Relaxed structures: amorphous As50Sb14Se36

A learned potential made each cell by melting and quenching, and DFT then relaxed it at 0 K.

A cell of the glass, with its volume free (As50Sb14Se36), relaxed in r2SCAN+rVV10:
100
Lattice="14.3382 0 0 0 14.3382 0 0 0 14.3382" pbc="T T T"
Se 0.098 8.398 0.2
Se 6.077 1.904 0.336
Se 10.383 4.279 0.722
As 12.016 6.068 0.655
As 3.949 12.391 0.721
As 4.62 6.934 0.928
Se 6.751 5.836 1.125
Se 2.235 0.839 1.233
As 5.447 9.403 1.355
Se 3.574 4.241 1.645
As 10.134 7.379 1.576
As 3.138 10.166 1.555
As 11.172 9.599 1.748
As 12.054 1.812 2.115
As 10.744 13.041 2.099
As 9.69 0.949 2.177
Sb 1.23 3.111 2.212
Se 5.487 13.253 2.294
As 13.412 8.698 2.435
Se 14.21 10.906 2.851
As 12.835 13.967 3.033
As 6.861 10.47 3.22
Sb 3.802 0.801 3.329
Se 1.932 7.511 3.578
Se 8.226 8.589 3.884
As 10.354 9.74 4.099
Sb 2.128 10.109 4.091
As 9.533 12.097 4.072
Se 2.118 13.31 4.205
As 12.897 5.87 4.498
As 9.622 1.25 4.621
Se 1.76 2.671 4.617
As 10.105 3.693 4.685
Se 5.278 6.522 4.693
As 12.571 3.487 4.875
Se 5.204 10.497 4.904
As 11.86 0.313 5.198
As 6.282 4.552 5.575
Sb 1.025 6.061 5.571
Se 11.106 12.488 5.861
Se 5.514 14.298 5.909
Se 13.951 9.65 6.215
As 11.866 6.905 6.543
Sb 4.725 8.313 6.551
As 2.326 13.762 6.557
As 14.273 13.129 6.72
As 8.003 5.826 6.817
As 6.925 1.627 6.966
As 9.51 3.861 7.081
As 4.437 4.017 7.21
As 13.087 3.439 7.264
As 2.925 11.448 7.33
As 14.081 7.6 7.457
Se 8.841 9.564 7.496
As 6.038 12.605 7.6
As 8.186 13.925 7.724
As 11.793 1.397 7.846
As 0.524 11.039 7.938
As 11.418 5.043 8.085
As 6.533 9.52 8.225
Se 4.718 6.007 8.544
Se 13.655 0.042 8.673
As 5.63 2.559 8.861
As 3.714 0.946 9.101
As 7.024 5.65 9.104
Se 1.673 4.3 9.554
As 9.399 8.426 9.635
Sb 10.948 11.84 9.822
As 3.06 11.936 9.754
As 5.088 13.345 9.786
Se 12.435 9.645 9.901
As 7.021 7.931 10.066
Se 8.416 14.084 10.103
Se 11.57 2.225 10.156
Se 4.046 9.778 10.207
Sb 8.998 2.231 10.468
Se 12.987 5.859 10.847
As 8.825 10.523 10.924
Sb 0.788 2.43 11.135
As 14.31 10.168 11.278
Se 3.027 1.085 11.429
Sb 1.157 6.011 11.475
As 14.207 12.662 11.501
Se 11.83 12.883 12.013
Se 9.446 6.48 12.054
Se 4.893 4.285 12.243
Sb 11.84 7.394 12.631
Sb 3.312 9.723 12.798
Se 4.36 7.308 12.889
Se 9.302 1.524 12.958
Sb 11.448 3.007 13.085
Se 9.737 10.259 13.122
Se 1.033 4.043 13.197
Sb 7.108 3.995 13.529
As 13.318 10.345 13.553
As 5.533 10.939 13.747
Se 0.556 12.209 13.777
Sb 8.41 8.08 13.868
As 3.912 2.811 13.979
Se 12.826 1.148 14.279

A cell of the glass, with its volume free (As50Sb14Se36), relaxed in r2SCAN+rVV10:
100
Lattice="14.1408 0 0 0 14.1408 0 0 0 14.1408" pbc="T T T"
Se 6.219 4.748 0.073
Se 1.481 8.749 0.307
As 11.649 4.601 0.641
Se 13.414 6.268 0.708
As 1.088 4.725 0.844
Se 8.76 2.124 1.017
Sb 6.003 11.168 0.957
As 13.722 1.726 1.455
Sb 6.265 2.584 1.5
As 10.315 10.457 1.583
As 4.311 7.887 1.82
Se 1.829 0.909 1.852
Sb 9.071 6.755 2.003
As 12.041 14.074 2.208
Se 6.285 13.453 2.317
Se 3.007 11.222 2.409
Se 11.088 8.375 2.514
As 2.175 8.956 2.612
As 9.986 2.728 2.996
As 10.862 5.016 2.984
Se 1.77 5.597 3.039
As 4.198 5.713 2.97
Se 6.024 8.897 3.122
Se 13.447 12.429 3.256
As 8.495 13.236 3.306
As 8.606 10.758 3.39
As 13.517 2.739 3.738
As 6.547 3.937 3.847
As 11.788 1.025 4.435
Se 4.616 2.663 4.558
Se 8.355 2.566 4.702
As 2.479 11.758 4.694
As 1.104 1.302 4.857
As 10.541 10.633 4.919
Se 8.369 6.807 5.065
As 4.298 13.368 5.13
Se 4.407 6.425 5.282
As 6.207 7.979 5.35
As 13.617 13.623 5.338
As 7.859 13.481 5.706
As 6.093 11.744 5.772
Se 3.34 9.852 5.913
Se 11.751 6.899 6.035
Sb 0.051 7.932 5.983
Se 13.642 10.432 6.074
Se 9.82 12.355 6.515
As 0.751 4.479 6.598
Sb 9.8 8.54 6.553
Se 0.553 2.105 7.077
Sb 4.171 2.922 7.149
As 2.981 13.476 7.232
Se 6.342 4.218 7.609
As 9.964 3.631 7.869
Se 2.709 5.022 7.864
As 12.831 4.609 8.006
As 3.411 11.095 8.003
As 5.825 11.713 8.21
Sb 7.772 2.171 8.427
Se 0.749 7.911 8.489
As 5.027 14.11 8.468
Se 4.806 8.092 8.726
Sb 0.056 10.421 8.689
Se 11.591 10.303 8.856
Sb 7.342 7.351 9.187
As 10.973 2.153 9.604
As 9.794 5.399 9.586
As 12.151 6.332 9.655
As 13.32 2.996 9.804
Se 0.664 13.661 9.802
Se 8.428 9.577 10.023
Se 8.632 13.223 10.082
As 2.763 2.171 10.408
As 10.989 13.461 10.748
As 4.33 0.239 10.844
As 2.63 12.541 10.818
Se 7.222 2.679 10.942
As 4.173 4.217 10.933
Sb 3.414 8.257 10.9
As 2.241 5.782 11.257
Sb 11.31 9.322 11.254
As 10.323 3.75 11.437
Sb 6.33 10.537 11.414
As 12.68 4.708 11.499
Se 6.894 6.486 11.572
Se 14.047 9.301 11.646
As 13.988 0.257 11.923
Sb 7.936 0.476 12.171
Se 11.263 11.661 12.436
As 1.433 2.135 12.491
Se 10.521 0.77 12.646
As 5.552 8.195 12.558
As 1.533 12.846 13.014
Se 4.161 11.393 13.325
As 7.978 11.5 13.312
As 4.136 3.862 13.396
As 2.848 5.935 13.671
Se 10.086 6.059 13.72
Sb 13.999 10.666 13.827
As 2.879 0.649 13.876
Se 8.96 9.411 14.016

A cell of the glass, with its volume free (As50Sb14Se36), relaxed in r2SCAN+rVV10:
100
Lattice="14.1752 0 0 0 14.1752 0 0 0 14.1752" pbc="T T T"
As 9.079 6.144 0.146
As 12.149 2.449 0.249
As 14.088 10.083 0.34
Se 8.428 8.443 0.435
As 12.548 4.829 0.485
Se 13.556 7.733 0.574
Se 8.059 2.03 0.806
As 2.144 5.626 0.874
Sb 3.078 11.722 1.097
As 3.494 3.601 1.184
As 1.93 1.689 1.325
Se 7.217 5.208 1.397
Sb 6.169 7.606 1.459
Se 5.436 10.701 1.651
Sb 8.859 13.296 1.833
As 10.757 5.647 2.007
As 12.851 13.581 2.045
As 0.141 4.839 2.244
As 11.966 7.806 2.369
Se 9.865 10.934 2.442
As 12.456 1.777 2.559
As 0.538 2.586 3.124
As 4.525 0.22 3.154
As 5.761 2.4 3.5
Se 3.866 3.885 3.55
Se 1.638 7.784 3.649
Se 0.276 13.021 3.747
As 6.58 13.098 3.712
As 13.265 10.846 3.848
Se 8.026 8.508 4.088
Sb 13.587 6.581 4.205
As 11.098 12.095 4.167
Se 8.962 1.177 4.334
Sb 5.468 10.644 4.339
Se 2.937 11.217 4.608
Sb 6.504 6.586 5.103
Sb 8.618 3.635 5.393
Se 11.177 4.039 5.378
Se 3.789 0.274 5.458
Sb 10.057 7.65 5.458
As 7.364 0.113 5.779
As 5.547 1.857 5.934
Sb 1.99 9.11 5.864
As 9.498 11.399 5.945
As 11.643 1.773 6.049
Se 13.664 9.99 6.023
As 14.074 2.193 6.3
Se 4.736 7.832 6.374
Se 8.439 6.229 6.949
Se 10.305 9.539 7.209
Se 14.03 4.378 7.311
Sb 2.423 4.713 7.342
As 10.213 13.338 7.296
As 12.696 12.986 7.544
Se 8.449 2.568 7.782
Se 6.458 11.283 7.786
Se 1.66 13.815 8.236
As 13.813 0.927 8.381
As 10.803 2.539 8.358
Sb 6.527 8.735 8.739
Se 12.366 7.515 8.936
Se 2.116 6.727 8.963
Se 2.94 3.217 9.39
Se 5.966 5.683 9.36
Se 4.915 0.202 9.536
As 3.494 11.043 9.545
As 9.187 12.925 9.454
As 5.654 12.1 9.908
As 12.907 12.266 9.88
As 9.498 5.207 9.964
As 10.139 7.639 10.004
As 10.761 11.143 10.084
As 10.238 0.878 10.206
As 4.307 8.882 10.341
As 2.637 0.176 10.386
Sb 3.6 5.39 10.688
Se 12.873 4.339 10.83
As 13.407 6.73 10.973
As 12.432 0.233 11.068
As 7.203 2.862 11.098
Se 7.756 9.065 11.127
As 7.422 5.36 11.286
As 2.341 12.117 11.456
As 10.814 4.789 12.042
As 11.243 7.246 12.225
Se 13.481 10.187 12.208
As 5.682 9.501 12.326
As 7.324 14.113 12.338
Se 5.32 2.862 12.628
As 8.967 1.842 12.662
Sb 10.998 10.928 12.749
Se 1.339 4.868 12.993
Se 4.01 12.834 13.059
As 11.655 13.516 13.239
Sb 0.404 1.857 13.318
Se 4.983 7.397 13.303
Se 8.031 12.284 13.722
As 13.992 13.419 14.047
As 5.993 1.092 14.102
Se 2.224 9.569 14.106

A cell of the glass, with its volume free (As50Sb14Se36), relaxed in r2SCAN+rVV10:
100
Lattice="14.0624 0 0 0 14.0624 0 0 0 14.0624" pbc="T T T"
Sb 10.593 12.56 0.025
Se 4.574 12.232 0.08
Se 1.976 9.336 0.21
Se 8.289 11.408 0.402
Se 13.39 0.155 0.705
Se 2.116 5.353 0.692
Sb 1.697 13.001 0.789
As 6.092 1.508 1.043
Sb 7.971 6.269 1.329
As 2.696 1.39 1.572
As 12.621 9.835 1.569
Se 10.494 6.849 1.824
Sb 4.998 10.528 2.045
As 6.13 3.474 2.641
As 1.729 4.044 2.627
Se 13.41 4.22 2.57
As 4.632 0.326 2.701
As 0.142 8.337 2.816
As 10.523 9.965 2.881
As 8.443 2.551 3.009
As 13.433 11.763 2.972
Se 10.374 13.498 3.244
As 4.204 6.992 3.355
Se 7.195 7.791 3.352
Se 2.984 11.115 3.643
Sb 7.839 13.103 3.634
As 12.968 2.203 3.882
As 10.318 7.817 4.011
Se 9.798 4.036 4.322
As 0.768 10.182 4.311
As 1.172 1.475 4.466
As 5.253 1.989 4.493
As 2.295 5.949 4.54
As 6.14 5.878 4.455
As 11.433 11.641 4.474
Sb 12.767 7.112 4.764
As 7.582 1.314 5.053
Se 7.699 11.007 5.194
As 4.374 8.562 5.352
As 3.691 4.232 5.554
As 14.031 13.775 5.717
Se 2.185 7.881 6.099
As 12.54 2.961 6.238
Se 12.768 9.146 6.386
Sb 2.648 13.157 6.424
As 1.97 2.733 6.511
As 0.302 4.559 6.715
As 5.874 6.987 6.674
Sb 9.793 3.099 6.804
Se 5.553 13.808 6.832
Se 10.181 0.398 6.921
As 9.373 11.004 6.91
Se 2.436 10.705 7.33
Se 9.003 8.701 7.401
As 13.68 1.244 7.615
As 4.171 5.49 7.648
Se 11.241 5.75 7.576
Se 12.48 12.038 8.05
Se 5.73 3.794 8.381
Sb 11.391 8.1 8.493
Se 5.799 10.752 8.545
Se 2.086 0.03 8.789
As 11.718 0.223 8.783
As 7.946 11.685 8.968
As 5.292 0.309 9.104
Sb 13.79 4.153 9.347
As 7.702 0.076 9.603
Se 0.136 6.711 9.731
As 13.547 10.67 9.663
Sb 8.203 5.698 9.828
Sb 2.262 11.574 9.753
Se 6.489 7.757 10.102
As 4.89 12.157 10.239
Se 9.636 2.92 10.561
Se 2.981 9.032 10.631
As 1.855 3.022 10.67
As 5.372 3.415 10.782
As 8.968 10.557 10.928
Se 9.99 7.058 11.189
As 3.423 4.853 11.324
As 10.481 12.463 11.351
Se 12.557 11.23 11.736
Sb 11.51 5.051 11.847
As 6.968 4.837 12.049
As 1.078 9.067 11.99
Se 7.413 13.858 12
As 0.779 6.615 12.067
Sb 13.593 0.593 12.247
As 5.744 7.005 12.227
Se 1.92 13.508 12.288
As 7.124 11.453 12.358
Se 0.486 2.993 12.662
As 8.927 2.509 12.8
Se 12.853 6.763 13.407
As 4.213 9.826 13.646
As 4.091 1.951 13.663
As 4.144 4.448 13.735
Se 7.402 8.113 13.669
Se 10.598 1.126 13.969
Se 10.185 4.27 13.965

A cell of the glass, with its volume free (As50Sb14Se36), relaxed in r2SCAN+rVV10:
100
Lattice="14.1799 0 0 0 14.1799 0 0 0 14.1799" pbc="T T T"
Se 12.159 2.102 0.05
Sb 4.736 7.269 0.051
Se 13.171 8.421 0.095
As 11.946 13.83 0.073
As 8.593 7.58 0.287
Se 4.29 4.034 0.487
As 10.42 5.954 0.59
Sb 0.472 13.948 0.676
As 9.011 4.013 1.178
As 8.94 0.366 1.297
Se 6.717 1.426 1.512
Se 2.124 8.29 1.934
Se 1.35 12.038 1.978
Sb 2.965 2.428 2.063
Se 0.841 4.003 2.137
Se 8.47 12.388 2.237
As 13.968 8.899 2.323
Sb 5.882 12.67 2.308
Sb 6.032 4.431 2.61
As 10.754 3.326 2.762
Se 10.647 9.935 2.79
Se 5.41 6.932 2.97
As 12.921 6.753 3.156
As 13.787 0.561 3.25
Se 9.964 1.132 3.358
Se 5.975 10.256 3.395
Se 8.962 6.848 3.559
Sb 2.887 6.513 3.746
As 13.701 2.967 3.858
Se 4.198 3.357 4.166
Sb 11.756 11.843 4.191
As 1.781 0.428 4.298
Sb 3.54 10.435 4.276
Sb 11.024 8.099 4.545
Se 5.812 14.123 4.48
Sb 9.763 4.773 4.905
Se 0.036 6.057 5.084
Se 7.426 3.868 5.167
Se 13.659 10.274 5.229
As 1.247 2.546 5.578
Se 3.247 8.279 5.688
As 6.549 12.33 5.913
As 6.539 7.357 6.239
Se 10.304 11.583 6.35
Sb 1.365 12.818 6.316
As 13.108 13.954 6.323
Se 4.352 11.536 6.556
As 9.226 0.836 6.747
As 13.628 2.002 7.219
As 0.117 7.212 7.243
As 10.558 2.827 7.414
As 5.602 1.6 7.508
As 6.719 9.49 7.609
As 7.919 2.752 7.657
As 8.307 6.371 7.716
As 12.208 8.5 7.704
As 13.63 10.573 7.651
As 4.811 6.486 7.822
As 11.941 12.379 7.93
Se 2.657 0.039 8.102
As 6.395 13.511 8.141
As 13.155 5.472 8.609
Se 8.755 8.57 8.616
As 2.33 3.536 8.728
As 8.734 13.917 8.897
As 0.979 1.416 9.112
Se 6.599 5.457 9.186
As 5.186 8.473 9.321
Se 3.29 10.005 9.307
Se 10.646 2.622 9.741
As 5.358 1.61 9.867
Se 12.524 7.463 9.888
As 8.246 1.88 10.056
As 0.961 5.104 10.071
Se 7.251 10.904 10.523
As 4.034 3.539 10.584
As 13.692 12.718 10.825
As 10.552 11.622 11.19
As 13.796 3.445 11.32
As 12.765 10.448 11.278
Sb 5.318 12.533 11.271
As 2.729 1.623 11.507
As 7.094 8.782 11.681
Sb 2.444 9.412 11.69
Se 3.608 7.159 11.752
As 11.642 13.82 11.821
As 9.527 8.487 12.345
As 10.538 5.024 12.448
Se 1.268 12.939 12.354
Se 7.341 13.573 12.531
Se 12.913 5.226 12.679
Se 1.277 2.846 12.993
Sb 6.3 1.746 13.113
Se 4.254 10.849 13.224
Se 3.99 0.542 13.289
As 9.993 2.73 13.401
As 9.984 10.671 13.417
Se 6.967 6.031 13.512
As 12.479 10.655 13.713
As 6.182 9.584 13.898

A cell of the glass, with its volume free (As50Sb14Se36), relaxed in r2SCAN+rVV10:
100
Lattice="14.2106 0 0 0 14.2106 0 0 0 14.2106" pbc="T T T"
Se 7.788 2.727 0.072
As 7.997 13.288 0.178
Se 12.773 10.977 0.416
Se 2.012 1.732 0.487
Sb 0.5 13.823 0.451
As 3.989 12.937 0.556
Se 4.085 9.173 1.022
Se 10.957 0.933 1.067
Se 5.056 5.037 1.125
As 5.596 11.136 1.122
Se 8.768 5.727 1.367
Sb 6.145 7.326 1.611
Se 5.339 0.266 1.781
Se 0.709 7.906 1.767
As 10.265 7.503 2.043
Se 2.112 12.51 2.052
Se 12.123 4.119 2.317
Sb 9.938 2.717 2.64
As 13.134 8.826 3.069
Se 9.256 11.772 3.058
Sb 4.224 3.79 3.338
As 5.57 11.412 3.572
As 11.272 5.893 3.709
Sb 3.605 9.514 3.655
As 2.716 5.933 3.942
As 7.69 10.159 3.888
Sb 13.826 1.613 4.075
Sb 8.243 13.983 4.143
As 4.803 7.259 4.22
As 12.592 12.281 4.222
Se 0.097 10.524 4.345
As 13.394 6.846 4.563
Se 10.412 1.123 4.747
Se 2.162 1.942 4.775
As 7.724 5.203 4.997
Se 6.229 1.853 5.616
As 5.588 4.152 5.699
Se 13.819 13.74 5.663
Se 13.091 3.361 5.845
As 11.17 10.971 5.779
As 7.379 7.447 6.056
Se 2.289 5.598 6.31
Se 7.633 10.58 6.283
Se 12.089 7.534 6.486
As 8.011 12.949 6.684
Sb 1.318 3.26 6.85
Se 4.551 13.112 6.75
As 9.325 4.621 6.865
Sb 13.018 9.84 7.338
As 10.445 12.74 7.27
As 5.414 6.927 7.443
As 3.98 1.002 7.793
As 7.574 1.378 7.816
As 8.864 6.796 8.034
As 3.431 11.417 8.044
Sb 11.315 1.071 8.08
Se 1.356 12.575 8.221
As 7.717 3.796 8.527
As 5.586 9.008 8.85
As 2.033 8.116 9.04
Se 11.09 9.525 9.133
As 6.79 6.016 9.249
As 2.051 0.37 9.258
As 5.763 0.678 9.451
Se 2.942 4.7 9.579
As 10.356 11.803 9.589
Se 7.93 11.481 9.728
Se 9.389 0.658 9.768
As 11.135 3.731 9.863
Se 13.06 0.655 10
As 1.033 6.131 10.158
As 7.772 9.138 10.161
As 4.359 11.758 10.344
As 1.03 9.936 10.43
As 4.034 7.987 10.492
Se 5.596 2.69 10.748
As 8.855 3.562 10.732
Se 11.491 5.919 10.846
As 3.123 13.69 11.306
As 9.132 6.053 11.513
As 11.979 2.155 11.617
As 3.207 10.035 11.643
Sb 3.523 4.46 12.101
As 13.922 8.652 12.079
Sb 1.567 2.294 12.196
Se 13.676 3.759 12.329
As 12.184 10.433 12.307
Se 1.067 12.774 12.265
As 6.742 9.552 12.407
Se 1.736 6.417 12.463
Se 6.544 13.675 12.492
As 10.499 8.632 12.569
Se 6.405 7.275 13.032
Se 9.582 11.942 13.157
As 9.297 1.002 13.509
Sb 5.516 1.603 13.556
As 10.189 5.179 13.595
As 8.761 9.806 13.885
As 11.635 7.137 14.185
Sb 0.882 9.851 14.189
